Relaxed structures from a DFT study of the aqueous cleavage of the In-O bond of In(OH)2(H2O)-OSn(OH)3 (a cluster model of an oxide of In, Ga, Zn or Sn, such as IGZO or ITO) by HF2⁻; 3 further explicit waters

They can include metastable forms and fragments. Learned potentials proposed many of the starting structures.

The reactants' complex (2 F, 14 H, 1 In, 10 O and 1 Sn atoms, charge -1, singlet), relaxed in B3LYP-D4 in a continuum of water:
28
pbc="F F F"
O 2.278 -3.209 -1.134
Sn 1.05 -1.635 -0.769
O -0.406 -2.491 -1.881
O 2.702 -0.438 -0.685
O 0.134 0.226 -1.25
In -0.088 1.918 0.02
O 0.158 3.895 -0.394
O -1.004 1.153 1.835
O -2.221 1.987 -0.76
F -2.38 -0.399 -1.629
F 1.03 0.072 2.858
O 1.902 1.486 0.934
O -2.249 -1.035 0.984
O 0.388 -1.893 1.107
H 1.761 -3.99 -1.39
H -1.207 -1.928 -1.881
H -2.431 1.082 -1.161
H 1.046 4.168 -0.117
H -1.595 0.384 1.563
H -0.789 0.005 -1.551
H -2.342 2.639 -1.469
H 1.695 0.948 1.765
H 2.356 0.824 0.33
H -2.367 -0.855 0.019
H -1.369 -1.483 1.039
H -0.255 0.72 2.37
H 3.499 -0.955 -0.488
H 0.706 -1.197 1.736

The products' complex (2 F, 14 H, 1 In, 10 O and 1 Sn atoms, charge -1, singlet), relaxed in B3LYP-D4 in a continuum of water:
28
pbc="F F F"
O 2.13 -0.681 -0.653
Sn 1.094 0.989 -1.192
O -0.134 -0.258 -2.299
O 2.328 2.046 0.078
O -0.586 1.669 -0.3
In -1.027 -1.741 1.256
O 0.297 -0.709 2.453
O 0.712 -2.675 0.175
O -1.832 -1.417 -0.745
F -2.669 -0.691 2.018
F -1.701 -3.591 1.796
O 0.631 1.977 2.314
O -3.181 0.858 -0.143
O 1.734 2.033 -2.788
H 2.844 -0.465 -0.032
H 0.382 -0.86 -2.858
H 2.357 2.982 -0.177
H 1.187 -1.075 2.334
H 0.446 -3.205 -0.594
H -0.362 1.948 0.613
H -2.5 -0.683 -0.683
H 1.364 2.061 1.663
H 0.497 0.995 2.394
H -3.169 0.457 0.754
H -2.269 1.237 -0.233
H 1.301 -1.925 -0.181
H -1.128 -1.039 -1.385
H 1.252 1.762 -3.586

An intermediate (2 F, 14 H, 1 In, 10 O and 1 Sn atoms, charge -1, singlet), relaxed in B3LYP-D4 in a continuum of water:
28
pbc="F F F"
O -3.321 0.375 -2.554
Sn -1.984 -0.646 -1.456
O -2.294 -1.011 0.51
O -0.117 -0.973 -2.159
O -1.232 1.228 -0.872
In 0.423 1.705 0.516
O -0.67 2.71 1.983
O -0.038 -0.182 1.649
O 1.655 0.538 -0.934
F 0.996 3.418 -0.526
F 3.559 -0.284 0.602
O 2.394 1.695 1.677
O 1.892 -2.043 1.487
O -2.678 -2.511 -1.928
H -3.954 -0.242 -2.956
H -2.603 -1.92 0.657
H 1.089 -0.148 -1.39
H -0.665 3.658 1.783
H 0.654 -0.897 1.59
H -1.942 1.883 -0.783
H 2.416 0.091 -0.465
H 2.25 1.557 2.627
H 2.949 0.912 1.353
H 2.621 -1.429 1.185
H 2.162 -2.356 2.363
H -0.889 -0.578 1.309
H 0.014 -1.909 -2.377
H -2.689 -2.643 -2.889

An intermediate (2 F, 14 H, 1 In, 10 O and 1 Sn atoms, charge -1, singlet), relaxed in B3LYP-D4 in a continuum of water:
28
pbc="F F F"
O -0.802 2.546 -1.204
Sn -0.718 0.543 -1.625
O -0.564 0.879 -3.594
O -0.474 -1.507 -1.787
O 0.886 0.351 -0.351
In 0.807 -0.638 1.679
O 1.644 1.183 2.32
O -0.383 -2.3 0.707
O -1.309 0.23 1.888
F 0.616 -1.626 3.491
F 2.533 -1.69 1.1
O 2.185 -2.471 -1.491
O -0.431 2.802 1.58
O -2.446 0.229 -0.62
H -0.253 3.068 -1.809
H -0.411 0.044 -4.067
H 0.083 -3.148 0.772
H 1.777 1.18 3.28
H -1.132 -1.921 -2.366
H 1.27 1.226 -0.178
H -1.163 1.214 1.889
H 2.341 -2.196 -0.559
H 1.281 -2.145 -1.684
H 0.416 2.344 1.825
H -0.477 2.774 0.596
H -0.474 -2.107 -0.28
H -1.833 0.087 1.058
H -2.965 1.048 -0.566
